Relaxed structures from a DFT study of the I2 stacking fault on (0001) in a random hcp Ru0.667Rh0.333 alloy

They can include metastable forms and reference structures, such as a clean host or a free molecule. Learned potentials proposed many of the starting structures, and made any amorphous part.

The alloy (Rh24Ru48), relaxed in r2SCAN:
72
Lattice="8.1174 -4.6866 0 0 9.3732 0 1.3529 0.7811 12.9145" pbc="T T T"
Ru 2.704 3.131 1.045
Rh 5.398 3.116 1.048
Rh 5.404 -1.551 1.058
Rh 8.134 -1.558 1.065
Ru 1.353 0.775 1.083
Ru 4.053 0.78 1.071
Ru 6.76 0.783 1.091
Ru 8.118 3.111 1.06
Ru 1.352 5.469 1.073
Ru 4.051 5.468 1.08
Rh 6.767 5.459 1.063
Ru 2.7 7.811 1.061
Ru 8.103 -3.115 3.211
Rh 4.06 -0.788 3.201
Ru 6.782 -0.782 3.214
Rh 2.701 1.57 3.175
Ru 5.43 1.55 3.21
Ru 8.117 1.555 3.175
Ru 1.347 3.912 3.208
Rh 4.058 3.914 3.219
Rh 6.776 3.901 3.228
Ru 2.703 6.256 3.181
Ru 5.419 6.252 3.206
Ru 1.341 8.574 3.188
Rh 5.42 -1.569 5.337
Ru 8.124 -1.56 5.326
Rh 1.34 0.781 5.324
Rh 4.065 0.793 5.338
Ru 6.772 0.789 5.343
Ru 2.708 3.137 5.34
Ru 8.106 3.112 5.345
Rh 1.353 5.476 5.32
Ru 2.698 7.8 5.326
Ru 5.414 3.128 5.359
Ru 4.065 5.469 5.35
Ru 6.759 5.455 5.36
Ru 8.108 -3.122 7.471
Rh 4.07 -0.788 7.496
Ru 6.769 -0.779 7.468
Rh 2.708 1.568 7.483
Ru 5.417 1.57 7.479
Ru 8.115 1.561 7.461
Rh 1.348 3.918 7.483
Ru 4.071 3.917 7.456
Ru 6.76 3.899 7.47
Ru 2.711 6.247 7.46
Ru 5.414 6.254 7.466
Rh 1.342 8.585 7.476
Ru 5.434 -1.568 9.626
Ru 8.082 -1.617 9.615
Ru 1.33 0.782 9.647
Ru 4.068 0.766 9.627
Rh 6.752 0.792 9.611
Ru 5.435 3.129 9.59
Ru 8.117 3.158 9.625
Rh 1.349 5.508 9.626
Rh 4.087 5.474 9.626
Ru 6.776 5.475 9.607
Ru 2.706 7.834 9.64
Rh 2.704 3.106 9.655
Ru 6.765 -2.377 11.794
Rh 5.367 -0.022 11.825
Rh 8.156 -0.016 11.819
Ru 1.318 2.305 11.812
Rh 4.041 2.352 11.823
Rh 6.787 2.367 11.815
Ru 5.386 4.72 11.845
Ru 8.146 4.699 11.814
Ru 1.385 7.04 11.835
Ru 2.67 -0.025 11.86
Ru 2.742 4.702 11.856
Ru 4.039 7.018 11.85

The alloy (Rh24Ru48), relaxed in r2SCAN:
72
Lattice="8.1172 -4.6865 0 0 9.373 0 -1.3529 -0.7811 12.9149" pbc="T T T"
Ru 4.029 -2.354 1.093
Rh 6.771 -2.368 1.104
Ru -0.003 -0.009 1.087
Ru 2.682 -0.007 1.053
Rh 5.375 0.005 1.064
Ru 1.376 2.353 1.098
Ru 4.036 2.378 1.091
Rh 6.767 2.36 1.094
Rh 0.037 4.691 1.068
Ru 2.749 4.662 1.072
Ru 5.392 4.677 1.094
Ru 1.362 7.057 1.075
Ru 6.76 -3.915 3.214
Rh 2.707 -1.562 3.212
Ru 5.418 -1.57 3.236
Rh 1.342 0.788 3.236
Rh 4.072 0.789 3.228
Ru -0.007 3.133 3.238
Ru 2.708 3.133 3.246
Ru 5.402 3.127 3.234
Rh 1.342 5.468 3.241
Ru 4.074 5.462 3.229
Ru 6.766 0.768 3.266
Ru -0.008 7.804 3.256
Rh 4.042 -2.344 5.356
Rh 6.782 -2.345 5.367
Ru 0.001 -0.015 5.363
Rh 2.699 0.01 5.405
Ru 5.419 0.016 5.373
Ru 4.046 2.347 5.373
Ru 6.767 2.325 5.351
Ru 1.351 2.359 5.361
Ru 0.003 4.693 5.389
Ru 2.691 4.682 5.362
Rh 5.413 4.673 5.351
Ru 1.341 7.03 5.401
Ru 6.777 -3.915 7.515
Ru 2.702 -1.564 7.538
Rh 5.414 -1.558 7.495
Rh 1.35 0.792 7.522
Ru 4.064 0.787 7.498
Ru 6.776 0.778 7.489
Ru 0.01 3.136 7.511
Ru 2.691 3.13 7.495
Rh 5.418 3.116 7.49
Ru 1.349 5.469 7.513
Rh 4.054 5.462 7.528
Ru 0.007 7.804 7.5
Rh 6.77 -2.353 9.647
Ru 0.006 0.002 9.624
Rh 5.408 -0.001 9.646
Rh 6.773 2.347 9.643
Ru 1.347 2.352 9.644
Rh 4.043 2.353 9.643
Ru 0.008 4.69 9.641
Ru 2.7 4.686 9.633
Ru 1.366 7.031 9.626
Ru 4.054 -2.35 9.65
Ru 2.696 -0.001 9.651
Ru 5.414 4.688 9.666
Rh 6.793 -3.921 11.802
Ru 2.702 -1.549 11.778
Rh 5.397 -1.521 11.808
Ru 1.38 0.792 11.778
Ru 4.039 0.788 11.785
Ru 6.789 0.775 11.805
Ru 0.047 3.131 11.804
Ru 2.682 3.099 11.807
Ru 5.403 3.122 11.806
Ru 1.34 5.45 11.767
Rh 4.02 5.457 11.792
Rh 0.024 7.789 11.807

The alloy (Rh24Ru48), relaxed in r2SCAN:
72
Lattice="8.1172 -4.6865 0 0 9.373 0 0 -1.5622 12.9156" pbc="T T T"
Ru 6.732 -3.922 1.022
Ru 2.756 -1.552 1.014
Ru 5.382 -1.586 1.037
Ru 4.041 0.791 0.984
Rh 6.735 0.799 1.045
Ru 2.719 3.09 1.011
Ru 5.364 3.147 1.015
Rh 1.38 5.477 1.014
Ru 4.094 5.463 1.022
Rh 0.01 7.839 1.042
Ru 1.395 0.774 1.055
Rh 0.012 3.095 1.052
Ru 8.102 -4.693 3.221
Rh 4.05 -2.361 3.189
Ru 6.776 -2.34 3.237
Rh 2.664 0.024 3.226
Rh 5.446 0.013 3.222
Ru 1.348 2.355 3.225
Ru 6.766 2.351 3.228
Rh 2.691 4.672 3.238
Ru 5.447 4.661 3.214
Ru 4.07 2.366 3.26
Ru 0.005 4.678 3.274
Ru 1.32 7.027 3.278
Rh 5.396 -3.13 5.363
Ru 1.362 -0.79 5.386
Rh 4.06 -0.778 5.402
Ru 6.765 -0.768 5.379
Rh 0.013 1.559 5.381
Ru 2.706 1.568 5.382
Ru 5.406 1.564 5.387
Ru 8.116 1.554 5.374
Ru 1.357 3.909 5.405
Ru 4.044 3.905 5.384
Rh 6.762 3.893 5.374
Ru 2.701 6.246 5.405
Rh 6.762 -2.345 7.511
Ru 0.015 -0.013 7.53
Rh 2.708 0.008 7.541
Ru 5.409 0.003 7.512
Ru 4.044 2.346 7.5
Rh 6.767 2.327 7.51
Ru 1.367 2.357 7.517
Ru 0.015 4.68 7.494
Ru 2.698 4.687 7.52
Rh 5.401 4.683 7.546
Ru 1.364 7.022 7.501
Ru 4.049 -2.342 7.551
Ru 1.364 -0.788 9.643
Rh 6.761 -0.781 9.647
Rh 0.011 1.557 9.641
Ru 2.719 6.249 9.648
Rh 0.014 6.254 9.65
Ru 5.396 -3.126 9.659
Ru 4.052 -0.783 9.682
Ru 2.697 1.572 9.672
Rh 5.383 1.579 9.669
Ru 1.366 3.909 9.662
Ru 4.047 3.907 9.659
Ru 6.767 3.911 9.666
Ru 4.056 -2.336 11.787
Rh 6.763 -2.331 11.802
Rh 0.014 -0.005 11.796
Ru 2.71 0.012 11.783
Ru 5.412 0.008 11.802
Ru 8.114 -0.006 11.792
Ru 4.044 2.348 11.796
Ru 6.76 2.325 11.797
Ru 1.363 2.351 11.787
Ru 2.701 4.693 11.779
Rh 5.404 4.681 11.789
Rh 1.358 7.021 11.798

The alloy (Rh24Ru48), relaxed in r2SCAN:
72
Lattice="8.1172 -4.6865 0 0 9.373 0 1.3529 -0.7811 12.9145" pbc="T T T"
Ru 2.725 -1.554 1.023
Ru 5.397 -1.567 1.041
Rh 8.121 -1.574 1.041
Ru 1.376 0.771 1.048
Ru 4.052 0.78 0.984
Rh 6.751 0.785 1.038
Ru 2.709 3.124 1.02
Ru 5.393 3.131 1.023
Rh 8.122 3.133 1.028
Rh 1.368 5.469 1.012
Ru 4.067 5.471 1.019
Ru 6.756 5.465 1.025
Ru 8.104 -3.149 3.145
Ru 5.457 -3.145 3.151
Ru 1.348 -0.769 3.188
Rh 4.066 -0.789 3.173
Ru 6.794 -0.815 3.191
Rh 2.694 1.575 3.172
Rh 5.432 1.596 3.19
Ru 8.117 1.551 3.214
Ru 1.337 3.922 3.178
Ru 4.079 3.922 3.177
Ru 6.747 3.93 3.158
Rh 2.701 6.234 3.19
Rh 6.726 -2.334 5.353
Ru 2.689 -0.042 5.383
Rh 5.412 -0.001 5.382
Ru 8.127 0.062 5.377
Ru 6.759 2.342 5.391
Rh 1.377 2.353 5.376
Ru 4.075 2.385 5.394
Ru 2.707 4.686 5.417
Ru 5.36 4.66 5.37
Rh 8.129 4.668 5.356
Ru 1.365 7.016 5.391
Ru 4.029 7.014 5.425
Ru 2.716 -1.566 7.522
Ru 5.414 -1.56 7.549
Rh 8.116 -1.566 7.516
Ru 1.363 0.772 7.537
Rh 4.058 0.794 7.546
Ru 6.758 0.784 7.526
Ru 2.712 3.131 7.532
Ru 5.397 3.128 7.52
Rh 8.117 3.114 7.53
Ru 1.36 5.465 7.532
Ru 4.055 5.471 7.548
Rh 6.76 5.465 7.546
Ru 2.719 -0.005 9.649
Ru 8.117 -4.676 9.676
Ru 6.743 -2.354 9.676
Ru 4.078 -2.341 9.652
Ru 5.4 -0.006 9.68
Rh 8.11 -0.002 9.662
Rh 1.365 2.331 9.662
Ru 4.055 2.349 9.686
Rh 6.735 2.356 9.682
Ru 2.719 4.682 9.665
Ru 5.409 4.682 9.663
Rh 1.369 7.035 9.672
Ru 5.411 -1.555 11.803
Rh 8.111 -1.548 11.802
Rh 1.371 0.768 11.809
Ru 4.067 0.794 11.804
Ru 6.753 0.789 11.819
Ru 2.722 3.131 11.796
Ru 5.395 3.125 11.828
Ru 8.103 3.107 11.819
Ru 1.351 5.463 11.793
Ru 4.055 5.475 11.79
Rh 6.753 5.459 11.806
Rh 2.72 7.799 11.804

The alloy (Rh24Ru48), relaxed in r2SCAN:
72
Lattice="8.1172 -4.6865 0 0 9.373 0 -1.3529 0.7811 12.9136" pbc="T T T"
Ru 2.73 -1.548 1.021
Ru 4.048 0.781 0.999
Rh 6.747 0.782 1.04
Ru 2.717 3.124 1.037
Ru 5.392 3.136 1.031
Rh 1.37 5.468 1.022
Ru 4.072 5.469 1.042
Ru 5.397 -1.574 1.06
Ru 1.375 0.775 1.058
Rh 0.006 3.108 1.055
Ru 6.755 5.462 1.062
Rh 0.001 7.821 1.058
Rh 4.063 -0.781 3.165
Ru 6.772 -0.789 3.186
Ru 0.002 1.551 3.173
Rh 2.695 1.573 3.169
Rh 5.418 1.57 3.182
Ru 1.345 3.911 3.177
Ru 4.064 3.917 3.179
Ru 6.755 3.907 3.159
Ru 0.001 6.237 3.191
Rh 2.699 6.248 3.181
Ru 5.424 6.239 3.162
Ru 1.35 8.589 3.19
Rh 5.408 -1.572 5.327
Ru 1.338 0.728 5.33
Ru 6.803 0.82 5.33
Rh 0.011 3.134 5.313
Ru 5.405 3.121 5.317
Ru 2.734 3.164 5.309
Ru 4.035 5.444 5.316
Rh 6.77 5.446 5.336
Ru 1.354 5.464 5.344
Ru -0.005 7.799 5.306
Ru 2.666 7.809 5.329
Rh 4.035 0.809 5.377
Ru 0.045 -0.002 7.524
Ru 2.692 -0.01 7.545
Rh 5.418 0.013 7.512
Rh 1.364 2.339 7.546
Ru 6.791 2.34 7.52
Ru 4.043 2.352 7.527
Ru 0.013 4.731 7.519
Ru 2.664 4.677 7.525
Rh 5.404 4.681 7.502
Rh 4.041 7.026 7.54
Ru 6.782 -2.37 7.558
Ru 1.347 7.032 7.554
Ru 5.41 -3.113 9.685
Ru 1.361 -0.776 9.677
Ru 4.046 -0.788 9.694
Rh 6.77 -0.793 9.663
Ru 0.01 1.552 9.663
Ru 2.701 1.562 9.706
Rh 5.402 1.562 9.67
Ru 1.347 3.911 9.701
Rh 4.04 3.922 9.682
Rh 6.777 3.911 9.688
Ru 0.007 6.244 9.691
Ru 2.707 6.248 9.682
Rh 6.779 -2.356 11.828
Ru 2.71 0.007 11.808
Rh 5.408 0.014 11.823
Ru 6.76 2.343 11.8
Ru 1.358 2.359 11.81
Ru 4.049 2.356 11.827
Ru 0.016 4.687 11.8
Ru 2.69 4.689 11.833
Ru 5.4 4.675 11.825
Ru 1.352 7.033 11.8
Rh 4.052 7.018 11.819
Rh 0.009 9.36 11.828

The alloy (Rh24Ru48), relaxed in r2SCAN:
72
Lattice="8.1172 -4.6865 0 0 9.373 0 0 1.5622 12.9157" pbc="T T T"
Ru 4.052 0.791 1.008
Ru 2.718 3.128 1.036
Ru 5.393 3.142 1.044
Rh 1.362 5.474 1.038
Ru 4.068 5.472 1.048
Ru 2.72 7.822 1.039
Ru 5.406 -1.573 1.059
Ru 1.37 0.778 1.067
Rh 6.75 0.781 1.059
Rh 0.004 3.11 1.077
Rh 8.114 3.136 1.073
Ru 6.757 5.459 1.064
Ru 8.108 -3.137 3.177
Rh 4.06 -0.782 3.158
Ru 6.771 -0.791 3.197
Rh 2.688 1.573 3.179
Rh 5.422 1.584 3.184
Ru 1.352 3.913 3.201
Ru 4.063 3.915 3.193
Ru 6.755 3.911 3.191
Ru 0.003 6.243 3.23
Rh 2.701 6.244 3.203
Ru 5.429 6.238 3.163
Ru 1.343 8.589 3.211
Rh 5.398 -1.568 5.313
Ru 1.353 0.77 5.318
Rh 4.061 0.785 5.347
Ru 6.764 0.797 5.325
Rh 0.014 3.119 5.322
Ru 2.709 3.134 5.313
Ru 5.403 3.126 5.332
Ru 8.113 3.117 5.318
Ru 1.355 5.472 5.327
Ru 4.049 5.463 5.319
Rh 6.765 5.455 5.324
Ru 2.701 7.811 5.338
Ru 4.029 3.911 7.439
Ru 0.025 6.251 7.444
Ru 1.366 8.562 7.441
Ru 4.018 -0.767 7.51
Rh 6.762 -0.766 7.48
Ru 0.015 1.569 7.498
Rh 2.687 1.572 7.493
Ru 5.419 1.557 7.481
Ru 1.392 3.925 7.479
Rh 6.772 3.877 7.484
Ru 2.691 6.251 7.471
Rh 5.401 6.253 7.496
Ru 6.769 -2.364 9.688
Ru 2.754 -0.024 9.688
Ru 5.365 -0.006 9.667
Ru 1.37 2.349 9.652
Ru 4.047 2.336 9.714
Rh 6.75 2.318 9.661
Rh 0.029 4.662 9.658
Ru 2.695 4.676 9.692
Rh 5.366 4.702 9.695
Ru 1.384 7.032 9.703
Ru 4.046 7.049 9.677
Rh 0.027 9.388 9.679
Rh 5.41 -1.569 11.833
Rh 1.358 0.774 11.84
Ru 4.058 0.789 11.834
Rh 6.767 0.796 11.828
Rh 0.008 3.119 11.827
Ru 2.709 3.136 11.844
Ru 5.413 3.136 11.83
Ru 8.111 3.124 11.819
Ru 6.757 5.447 11.83
Ru 1.364 5.469 11.818
Ru 2.704 7.815 11.828
Ru 4.051 5.473 11.854

The alloy (Rh24Ru48), relaxed in r2SCAN:
72
Lattice="8.1172 -4.6865 0 0 9.373 0 1.3529 0.7811 12.9171" pbc="T T T"
Ru 4.05 0.783 1.036
Ru 5.407 -1.568 1.079
Rh 8.116 -1.58 1.077
Ru 1.361 0.776 1.079
Rh 6.752 0.779 1.058
Ru 2.708 3.124 1.069
Ru 5.402 3.131 1.071
Rh 8.119 3.127 1.077
Rh 1.361 5.47 1.055
Ru 4.062 5.47 1.071
Ru 6.763 5.46 1.062
Ru 2.721 7.817 1.054
Ru 8.111 -3.135 3.188
Rh 4.059 -0.785 3.172
Ru 6.777 -0.788 3.21
Rh 2.688 1.573 3.202
Rh 5.426 1.579 3.201
Ru 8.125 1.554 3.24
Ru 1.348 3.913 3.208
Ru 4.062 3.915 3.195
Ru 6.762 3.912 3.192
Rh 2.7 6.246 3.219
Ru 5.431 6.236 3.172
Ru 1.344 8.585 3.211
Rh 5.394 -1.567 5.315
Rh 8.135 -1.567 5.328
Ru 1.347 0.768 5.339
Ru 6.769 0.798 5.333
Ru 2.708 3.143 5.339
Ru 5.403 3.13 5.342
Ru 8.117 3.11 5.327
Ru 4.049 5.46 5.341
Rh 6.764 5.453 5.316
Rh 4.058 0.792 5.361
Ru 1.353 5.473 5.359
Ru 2.694 7.816 5.372
Ru 1.353 8.591 7.449
Ru 8.123 -3.131 7.496
Ru 4.063 -0.774 7.495
Rh 6.768 -0.777 7.47
Rh 2.703 1.568 7.48
Ru 5.418 1.568 7.477
Ru 8.119 1.557 7.454
Ru 1.36 3.913 7.475
Ru 4.05 3.909 7.455
Rh 6.762 3.897 7.479
Ru 2.703 6.25 7.469
Rh 5.411 6.251 7.486
Ru 5.35 -1.568 9.644
Rh 8.144 -1.573 9.622
Ru 1.347 0.786 9.608
Ru 4.041 0.763 9.626
Rh 6.749 0.78 9.635
Rh 5.377 3.134 9.639
Rh 8.16 3.128 9.635
Ru 2.701 3.157 9.62
Ru 1.403 5.481 9.614
Ru 4.042 5.474 9.621
Ru 6.778 5.486 9.644
Ru 2.713 7.809 9.592
Rh 6.735 -2.37 11.837
Rh 2.72 -0.014 11.829
Ru 5.399 0.008 11.824
Rh 8.113 0.029 11.828
Rh 1.384 2.319 11.82
Ru 2.752 4.697 11.786
Ru 8.079 4.672 11.818
Ru 1.358 7.004 11.801
Ru 4.057 7.025 11.831
Ru 4.088 2.362 11.863
Ru 6.745 2.35 11.857
Ru 5.414 4.665 11.877
